Relaxed surfaces of N36Ti35 (P3m1)

Miller indices refer to the conventional cell with roughly a = 3.0 Å, c = 86.5 Å. A slab's termination, or an adsorbate's site, needn't be the most stable one. Unless it was free, the lattice is the bulk crystal's, which may come from another functional.

A (0001) slab (N36Ti35), relaxed in PBEsol with the first 63 atoms held:
71
Lattice="2.9684 0 0 -1.4842 2.5707 0 0 0 99.8038" pbc="T T F"
N 1.484 0.857 12.148
Ti 0 1.714 13.425
N 1.484 0.857 14.694
Ti 0 0 15.878
N 0 1.714 17.096
Ti 1.484 0.857 18.33
N 0 0 19.535
Ti 0 1.714 20.738
N 1.484 0.857 21.961
Ti 0 0 23.183
N 0 1.714 24.393
Ti 1.484 0.857 25.604
N 0 0 26.822
Ti 0 1.714 28.04
N 1.484 0.857 29.254
Ti 0 0 30.468
N 0 1.714 31.683
Ti 1.484 0.857 32.899
N 0 0 34.115
Ti 0 1.714 35.328
N 1.484 0.857 36.544
Ti 0 0 37.759
N 0 1.714 38.975
Ti 1.484 0.857 40.192
N 0 0 41.406
Ti 0 1.714 42.619
N 1.484 0.857 43.837
Ti 0 0 45.054
N 0 1.714 46.267
Ti 1.484 0.857 47.482
N 0 0 48.699
Ti 0 1.714 49.916
N 1.484 0.857 51.129
Ti 0 0 52.343
N 0 1.714 53.561
Ti 1.484 0.857 54.777
N 0 0 55.991
Ti 0 1.714 57.206
N 1.484 0.857 58.423
Ti 0 0 59.64
N 0 1.714 60.853
Ti 1.484 0.857 62.068
N 0 0 63.286
Ti 0 1.714 64.5
N 1.484 0.857 65.714
Ti 0 0 66.932
N 0 1.714 68.146
Ti 1.484 0.857 69.361
N 0 0 70.576
Ti 0 1.714 71.791
N 1.484 0.857 73.008
Ti 0 0 74.222
N 0 1.714 75.438
Ti 1.484 0.857 76.653
N 0 0 77.869
Ti 0 1.714 79.083
N 1.484 0.857 80.299
Ti 0 0 81.517
N 0 1.714 82.726
Ti 1.484 0.857 83.94
N 0 0 85.17
Ti 0 1.714 86.375
N 1.484 0.857 87.567
N 0 0 7.53
Ti 1.484 0.857 8.312
N 0 1.714 9.82
Ti 0 0 10.953
Ti 0 0 88.871
N 1.484 0.857 90.044
Ti 0 1.714 91.538
N 0 0 92.328
